Relaxed structures: amorphous Al64Sr27Si9 oxide

A learned potential made each cell by melting and quenching, and DFT then relaxed it at 0 K.

A cell of the glass, with its volume free (Al26O58Si4Sr11), relaxed in r2SCAN+rVV10:
99
Lattice="10.9977 0 0 0 10.9977 0 0 0 10.9977" pbc="T T T"
O 2.194 1.714 0.009
O 6.384 2.327 0.305
O 1.49 7.646 0.449
Sr 0.691 10.235 0.59
Al 10.767 7.304 0.807
Al 4.595 4.899 1.215
Al 3.12 2.707 1.293
O 6.154 5.622 1.273
Sr 8.009 9.303 1.343
O 10.824 5.639 1.406
O 3.547 6.312 1.376
O 6.105 10.85 1.388
Al 9.207 4.814 1.469
O 3.393 9.134 1.476
O 8.599 1.056 1.569
Si 2.692 7.7 1.566
Al 6.873 1.383 1.654
O 1.914 3.905 1.677
O 10.253 8.457 1.982
O 0.378 0.982 2.229
O 3.294 1.112 2.2
O 9.96 3.442 2.287
O 4.383 3.63 2.414
Al 0.502 4.332 2.524
Al 9.847 1.708 2.6
O 8.411 5.835 2.626
Al 6.745 6.256 2.881
O 1.935 7.446 3.012
Al 1.821 0.887 3.16
O 6.561 7.996 3.177
Sr 4.79 10.281 3.231
O 6.677 2.127 3.338
Al 5.575 3.498 3.721
O 5.889 5.19 3.937
Sr 10.124 6.824 4.047
O 0.671 4.886 4.137
O 1.651 10.418 4.133
O 7.32 10.525 4.146
Sr 3.043 5.308 4.165
Al 1.72 8.645 4.232
O 9.434 1.555 4.297
O 2.011 2.14 4.372
Al 7.752 1.172 4.517
Al 7.108 8.861 4.631
O 3.379 8.933 4.765
O 4.479 3.144 5.026
Si 3.294 2.142 5.378
O 8.332 7.896 5.353
O 3.9 0.614 5.505
O 0.783 8.016 5.553
Al 2.651 10.364 5.826
O 5.895 9.023 5.889
Al 4.369 8.257 6.02
Sr 0.095 2.159 6.075
O 7.306 1.66 6.151
O 3.854 6.624 6.168
O 2.609 2.643 6.737
O 1.382 0.045 6.791
O 6.886 4.192 6.924
Al 8.169 7.468 7.008
Al 0.306 7.508 7.173
O 3.507 9.354 7.162
Sr 5.657 0.227 7.349
Si 7.653 2.811 7.29
O 9.719 6.71 7.28
O 9.248 2.984 7.537
Al 3.095 6.21 7.677
O 1.357 6.232 7.837
O 6.574 6.845 7.756
O 4.064 4.719 7.946
Al 5.844 5.2 7.869
Al 3.295 3.129 8.245
O 0.065 8.996 8.223
O 8.13 8.751 8.293
Al 1.109 10.47 8.394
O 7 2.192 8.675
O 4.462 2.028 8.925
Sr 10.032 4.911 8.937
Al 3.624 8.886 8.87
O 1.748 3.388 9.038
O 3.626 7.17 9.04
Al 6.581 8.18 9.047
O 0.447 0.896 9.242
O 5.319 9.414 9.17
Al 9.632 8.739 9.324
O 2.409 9.968 9.519
O 6.166 4.738 9.558
Al 5.692 2.983 9.868
Si 1.034 2.25 10.001
Sr 8.923 1.475 10.104
O 10.067 7.269 10.203
O 9.487 10.069 10.419
O 10.742 3.042 10.526
Sr 2.048 5.397 10.524
O 7.063 7.457 10.525
Al 7.039 5.733 10.757
Sr 4.214 0.108 10.939
O 4.056 3.785 10.944
O 8.506 4.816 10.898

A cell of the glass, with its volume free (Al26O58Si4Sr11), relaxed in r2SCAN+rVV10:
99
Lattice="11.025 0 0 0 11.025 0 0 0 11.025" pbc="T T T"
Sr 6.527 10.142 0.227
Al 3.01 10.589 0.21
O 2.292 9.056 0.473
O 1.874 0.853 0.623
O 10.642 2.275 0.556
Al 5.285 7.241 0.639
Al 2.452 2.525 0.702
Al 8.871 2.597 0.732
O 6.215 5.763 0.669
O 4.184 2.55 0.947
Sr 0.261 4.79 0.869
O 3.6 6.74 0.945
O 10.388 10.533 0.855
O 4.315 10.919 1.381
Al 0.261 0.877 1.473
O 8.942 4.381 1.496
Al 7.662 5.592 1.629
Sr 10.649 8.252 1.584
O 5.9 8.44 1.875
Si 4.588 1.389 2.025
O 8.316 7.212 2.034
O 1.822 3.238 2.138
O 6.143 1.457 2.3
O 8.717 2.101 2.415
O 0.97 6.402 2.568
Sr 3.234 5.256 2.901
Sr 3.579 8.943 2.939
Al 7.146 8.02 3.067
O 0.829 0.891 3.207
O 3.608 1.549 3.342
O 7.255 4.925 3.263
Al 7.442 1.494 3.435
Al 8.687 3.728 3.371
Al 1.907 2.321 3.674
O 0.858 8.964 3.668
O 10.157 4.318 4.062
Al 1.204 7.263 4.055
O 9.693 10.784 4.128
O 6.122 7.324 4.307
O 7.132 0.052 4.361
O 2.919 7.178 4.392
Al 0.389 10.512 4.369
O 1.772 4.016 4.511
O 8.147 8.695 4.512
O 7.837 2.722 4.641
Al 6.379 5.614 4.592
O 4.064 10.294 4.856
Si 8.424 10.274 4.932
Si 0.336 4.656 5.049
O 4.816 4.944 5.018
Al 3.819 0.985 5.173
O 2.235 1.744 5.422
O 4.884 2.367 5.438
O 0.545 6.251 5.405
Al 7.278 7.828 5.921
O 7.303 6.017 6.022
O 0.635 10.61 6.066
Si 4.739 3.785 6.167
O 0.278 3.79 6.444
Al 4.67 9.714 6.395
Sr 6.858 1.581 6.497
O 8.535 10.644 6.531
Sr 2.935 6.454 6.622
O 6.303 9.174 6.595
Al 1.884 3 6.652
Sr 10.274 1.443 6.844
O 3.34 3.976 6.994
O 4.411 0.371 7.063
O 5.981 3.934 7.205
O 8.339 8.042 7.335
O 3.771 8.678 7.468
Al 6.765 5.498 7.606
Al 7.846 9.653 7.927
O 1.489 2.065 8.048
Sr 1.848 10.64 8.026
O 5.329 6.336 8.125
O 8.341 2.307 8.192
O 8.159 5.331 8.608
Al 4.97 0.528 8.732
O 6.684 10.916 8.732
Sr 9.881 7.052 8.818
Al 4.475 7.715 8.818
Al 8.797 3.798 9.071
O 10.813 0.796 9.304
O 5.573 2.048 9.332
O 2.962 6.955 9.305
O 10.478 3.863 9.395
O 8.925 9.58 9.431
Al 7.313 1.742 9.561
Al 0.57 2.484 9.563
O 3.743 10.841 9.696
Sr 4.547 4.232 9.828
O 5.375 8.256 10.22
O 1.987 3.385 10.336
Al 9.678 10.93 10.304
O 7.814 3.267 10.466
O 0.54 6.979 10.727
O 8.258 0.897 10.845
Al 2.266 7.388 10.866

A cell of the glass, with its volume free (Al26O56Si3Sr11), relaxed in r2SCAN+rVV10:
96
Lattice="10.9558 0 0 0 10.9558 0 0 0 10.9558" pbc="T T T"
Sr 5.775 9.478 0.049
O 8.791 5.272 0.085
Al 0.394 3.966 0.247
O 4.25 5.308 0.19
O 1.017 9.909 0.156
Al 5.961 2.113 0.38
Al 9.439 1.864 0.767
O 2.059 3.795 0.752
Si 7.807 4.276 0.927
O 4.43 2.547 1.045
Sr 10.631 7.245 0.964
Al 5.581 6.051 1.172
O 2.006 6.676 1.492
O 6.543 1.008 1.596
O 8.642 3.12 1.695
Al 0.354 10.486 1.682
O 10.604 1.112 1.784
Al 3.239 7.993 1.775
O 0.056 4.728 1.915
O 6.856 5.15 1.906
O 4.218 9.613 1.948
Al 1.866 5.057 2.008
O 10.07 9.312 2.1
O 4.734 7.074 2.276
O 7.107 8.958 2.261
Sr 3.648 0.989 2.717
Al 5.554 9.21 3.048
Al 8.596 9.521 2.987
O 1.435 10.778 3.076
Si 6.866 0.962 3.182
O 2.542 8.219 3.422
O 8.34 0.285 3.512
O 2.631 4.456 3.468
Al 10.201 4.991 3.577
O 10.53 6.701 3.646
O 5.74 10.899 3.792
O 6.721 2.373 3.945
Sr 10.697 1.487 4.169
O 8.586 4.729 4.209
Al 1.974 9.586 4.222
O 0.304 3.889 4.511
Sr 3.753 6.485 4.47
O 5.387 8.394 4.57
O 8.868 8.782 4.585
Si 1.899 3.862 4.826
Al 7.77 3.358 4.922
Al 10.382 7.896 4.897
O 2.327 2.271 5.022
Sr 7.299 6.804 4.976
O 3.215 10.543 5.15
O 0.691 9.118 5.341
O 8.998 2.321 5.733
Al 4.517 9.414 5.722
O 2.393 4.775 6.061
Sr 8.056 10.814 6.091
Al 2.658 0.95 6.217
O 3.422 8.138 6.362
O 6.992 3.722 6.524
O 5.366 6.052 6.471
O 10.275 7.141 6.478
O 5.782 10.03 6.737
O 1.143 0.407 6.917
Sr 4.45 3.809 7.147
Al 0.716 9.649 7.073
O 7.632 7.877 7.246
O 3.928 1.384 7.289
Al 8.423 2.985 7.323
Al 4.316 7.085 7.388
O 9.947 9.668 7.556
Al 9.335 8.001 7.706
Sr 1.225 6.272 7.857
Al 6.436 8.975 7.935
O 8.286 1.428 8.094
O 9.022 4.315 8.278
O 1.492 8.9 8.48
Sr 6.983 5.833 8.626
O 3.551 6.057 8.598
O 5.162 8.005 8.62
Al 4.134 1.24 9.038
O 9.494 7.004 9.122
O 7.285 9.894 9.098
Sr 10.685 0.579 9.22
Al 7.503 0.625 9.406
O 3.766 2.948 9.381
Al 9.685 5.307 9.524
O 3.357 10.832 9.741
O 5.827 1.138 9.822
O 0.402 5.233 9.985
Al 4.266 6.831 10.042
Al 2.318 9.458 9.974
O 10.499 2.65 10.535
O 8.62 0.717 10.716
O 5.986 6.964 10.683
O 6.854 3.519 10.777
O 3.34 8.182 10.784
Al 3.63 3.677 10.947

A cell of the glass, with its volume free (Al26O58Si4Sr11), relaxed in r2SCAN+rVV10:
99
Lattice="11.0038 0 0 0 11.0038 0 0 0 11.0038" pbc="T T T"
Al 8.286 4.165 0.145
O 0.548 1.252 0.192
Sr 2.9 0.092 0.277
Al 6.126 2.075 0.367
Al 3.649 3.437 0.442
O 6.539 3.787 0.372
Al 0.286 2.991 0.491
O 8.529 6.013 0.513
Sr 0.071 7.208 0.522
Sr 9.185 0.478 0.646
O 2.556 6.299 0.825
Al 2.802 8.049 0.968
O 2.104 3.158 1.186
O 4.234 9.02 1.195
Al 5.963 8.977 1.371
O 6.753 10.528 1.742
O 4.39 4.307 1.776
O 8.466 4.091 2.098
O 6.252 2.113 2.163
O 1.685 8.46 2.244
O 10.987 3.204 2.306
Al 3.223 5.554 2.269
Al 8.39 5.853 2.307
Al 6.032 3.935 2.457
O 6.698 5.616 2.767
O 9.47 7.088 2.821
Al 1.628 3.33 2.936
O 6.313 8.281 2.947
Al 6.011 0.574 2.977
Al 9.49 3.202 3.2
O 4.096 6.665 3.244
O 4.297 0.387 3.279
O 8.89 1.574 3.44
O 2.012 4.983 3.415
Al 5.773 6.783 3.654
Sr 3.663 9.058 3.66
Sr 8.432 9.264 3.668
O 2.177 2.237 4.131
Sr 0.702 7.228 4.056
O 5.399 3.774 4.201
O 6.774 0.254 4.622
Al 3.319 1.063 4.591
O 9.616 4.182 4.63
Al 8.174 1.397 5.025
O 10.434 9.146 5.035
O 5.756 6.745 5.371
O 2.672 7.883 5.503
O 2.568 10.757 5.511
Si 5.647 3.122 5.649
Sr 3.486 5.614 5.623
O 4.686 1.651 5.724
O 7.184 2.647 5.833
Al 9.449 5.194 5.97
O 10.27 6.739 5.993
O 8.117 8.315 5.97
Al 5.731 0.153 6.135
Si 9.749 8.277 6.221
O 4.87 9.683 6.236
O 9.148 0.8 6.264
Al 3.154 9.292 6.427
Al 6.904 7.179 6.577
Sr 0.295 10.971 6.551
O 7.935 5.706 6.818
O 5.051 3.959 6.903
O 10.039 4.586 7.583
O 10.192 8.938 7.62
O 6.231 0.734 7.746
O 1.997 4.345 7.836
O 2.392 9.073 7.962
O 0.078 2.11 8.216
Sr 8.599 2.108 8.173
Sr 3.581 2.255 8.188
O 6.218 7.367 8.169
Al 0.411 3.78 8.309
Al 8.789 5.604 8.39
O 7.653 9.807 8.925
O 2.175 0.646 9.067
Sr 5.665 5.138 9.05
O 8.933 7.163 9.121
Al 9.36 9.357 9.112
Si 6.515 10.918 9.134
O 1.515 6.746 9.181
Si 2.448 8.082 9.202
O 10.09 10.949 9.337
O 7.978 4.449 9.367
Al 5.508 8.369 9.404
Al 0.527 0.925 9.466
Al 2.131 5.141 9.485
O 3.968 7.528 9.51
O 5.199 10.106 9.616
O 3.599 4.321 9.947
O 0.68 4.22 10.097
O 7.034 1.08 10.21
O 1.959 8.822 10.589
Al 8.182 7.524 10.658
O 4.45 1.96 10.919
O 6.502 8.017 10.93
O 9.303 8.872 10.934
O 9.512 2.898 10.99

A cell of the glass, with its volume free (Al26O58Si4Sr11), relaxed in r2SCAN+rVV10:
99
Lattice="10.8309 0 0 0 10.8309 0 0 0 10.8309" pbc="T T T"
O 4.026 5.573 0.055
O 9.897 1.186 0.169
Al 2.573 6.602 0.271
O 3.912 1.95 0.368
Sr 10.293 8.004 0.462
O 3.122 8.265 0.509
Sr 1.906 3.51 0.718
O 7.851 7.747 0.758
O 10.167 3.464 0.972
Al 9.41 5.041 1.215
Si 6.751 8.78 1.261
O 1.577 5.788 1.392
O 6.147 2.675 1.503
Sr 2.274 10.335 1.583
Al 10.246 1.745 1.763
Si 4.649 2.135 1.801
O 7.275 10.177 1.84
O 7.847 4.488 1.898
Sr 5.558 5.557 1.986
O 5.638 8.072 2.225
O 1.082 1.734 2.259
O 8.535 1.927 2.341
O 0.665 8.684 2.282
O 9.794 6.221 2.432
Si 7.391 3.056 2.48
O 4.578 0.755 2.611
O 3.986 3.329 2.745
O 9.956 0.051 2.88
Al 8.2 0.248 2.956
Sr 1.25 6.642 3.516
Al 10.426 9.284 3.496
Al 4.6 8.18 3.623
O 3.821 6.599 3.701
Al 8.886 6.785 3.807
O 8.894 8.522 3.876
O 3.52 9.503 3.875
O 6.944 3.046 4.035
O 7.251 6.118 4.138
Al 4.097 0.27 4.237
O 7.669 0.593 4.529
Al 3.688 3.08 4.515
Sr 0.634 1.052 4.622
O 2.932 1.512 4.717
O 0.605 9.3 4.901
O 9.956 6.107 5.101
O 5.641 8.053 5.081
O 2.798 4.415 5.216
Al 6.447 1.634 5.324
Al 3.63 5.958 5.336
O 5.308 0.24 5.477
Si 6.454 6.679 5.466
Sr 8.465 4.173 5.597
O 5.06 2.915 5.668
O 5.293 5.579 5.9
Sr 7.63 9.528 5.949
O 10.226 2.591 6.053
O 2.858 7.117 6.382
O 9.803 10.63 6.516
O 7.535 6.973 6.583
Al 0.252 9.419 6.606
Al 10.26 6.435 6.778
O 7.519 1.651 6.939
Sr 4.153 9.256 6.855
Al 9.331 1.392 6.96
Al 5.099 4.03 7.082
Sr 1.531 3.17 7.325
O 1.734 10.068 7.317
O 10.279 8.054 7.38
O 6.858 4.061 7.489
O 0.888 5.609 7.451
O 3.82 5.058 8.03
O 9.28 5.46 7.979
Al 2.497 6.416 7.969
O 6.353 9.362 8.036
O 4.978 2.746 8.391
Al 6.768 2.367 8.478
O 9.939 1.471 8.601
Al 7.812 4.794 8.791
O 2.512 1.608 8.904
O 4.064 7.476 8.887
Sr 7.999 7.688 8.874
Al 1.997 10.755 8.89
Al 0.049 5.41 9.167
Al 4.792 5.872 9.346
O 0.36 3.71 9.418
O 3.694 10.337 9.437
O 6.141 1.02 9.535
Al 4.252 1.468 9.474
O 8.124 3.204 9.512
O 6.528 5.791 9.464
Al 6.776 10.251 9.453
O 1.571 6.479 9.584
Al 9.968 0.07 9.69
O 8.521 9.95 9.656
O 0.706 10.137 9.933
Al 9.818 2.721 10.022
Al 4.224 8.785 10.1
O 9.635 5.792 10.436
O 5.871 9.208 10.692

A cell of the glass, with its volume free (Al26O56Si3Sr11), relaxed in r2SCAN+rVV10:
96
Lattice="11.0243 0 0 0 11.0243 0 0 0 11.0243" pbc="T T T"
Al 9.796 10.671 0.022
O 0.628 4.589 0.274
Al 8.968 7.729 0.259
O 5.511 6.595 0.408
O 2.217 7.873 0.462
Sr 3.139 5.4 0.579
O 0.402 10.101 0.698
Al 5.678 2.061 0.755
O 10.596 7.223 0.815
O 3.011 0.447 1.071
Si 8.841 2.252 1.183
O 9.037 0.612 1.303
O 7.258 2.617 1.318
Al 0.797 8.385 1.271
Al 4.421 10.345 1.34
O 4.375 3.069 1.475
O 7.898 8.105 1.582
Al 0.456 3.652 1.733
Al 6.58 6.937 1.746
O 5.582 0.588 1.813
O 7.441 5.44 2.006
Al 3.157 1.972 2.113
O 9.826 3.081 2.194
O 1.522 2.402 2.345
O 3.826 9.215 2.532
O 3.093 6.536 2.731
O 0.805 4.821 3.026
O 0.651 8.553 2.952
O 5.585 7.29 3.142
Sr 1.606 10.75 3.21
Si 4.039 7.776 3.295
Sr 8.309 9.915 3.362
Al 5.315 0.923 3.65
O 3.589 1.11 3.577
Sr 9.307 5.659 3.593
Sr 5.662 4.632 3.668
Al 2.07 5.683 3.947
O 6.104 10.548 4.297
O 5.874 2.337 4.503
Sr 0.373 2.722 4.547
O 10.777 0.46 4.598
Al 0.386 8.107 4.598
O 3.349 4.715 4.71
O 3.58 7.87 4.823
O 9.632 8.203 4.779
O 0.937 6.523 5.03
O 7.386 5.083 5.282
O 1.382 9.435 5.367
O 9.76 4.119 5.526
Al 5.911 10.187 6.008
Al 2.943 8.808 6.122
Al 0.357 10.761 6.05
Al 6.036 2.321 6.239
Si 8.316 4.234 6.283
O 1.893 3.118 6.352
Al 3.315 4.142 6.356
Al 9.002 8.674 6.37
O 7.449 9.43 6.36
O 4.329 9.737 6.619
O 7.691 2.761 6.652
O 6.018 0.706 6.94
O 10.034 10.023 6.873
O 4.818 3.338 7.087
Sr 0.218 5.126 7.154
O 1.331 0.506 7.254
O 2.821 5.313 7.532
O 2.103 8.137 7.476
O 9.428 7.504 7.576
Sr 8.399 0.612 7.667
Al 1.613 2.148 7.785
O 8.636 4.882 7.767
O 0.114 2.898 8.373
Al 2.459 6.732 8.379
Al 8.392 6.459 8.463
Sr 4.245 0.099 8.644
Sr 0.193 9.069 8.734
O 3.051 2.257 8.817
Al 4.523 3.205 8.942
O 6.775 6.72 8.918
O 0.913 6.485 9.254
O 3.778 7.321 9.412
O 9.921 0.514 9.539
O 4.808 4.752 9.689
Al 5.293 6.461 9.699
Al 10.592 2.146 9.819
O 2.284 10.071 9.777
O 5.561 2.138 10.012
O 9.144 6.26 10.144
Al 3.27 8.713 10.41
O 9.204 9.175 10.407
Al 10.932 5.977 10.581
O 9.216 2.837 10.711
Sr 7.319 4.521 10.705
O 4.698 9.626 10.823
O 0.858 1.684 10.859
Al 1.667 0.193 10.963
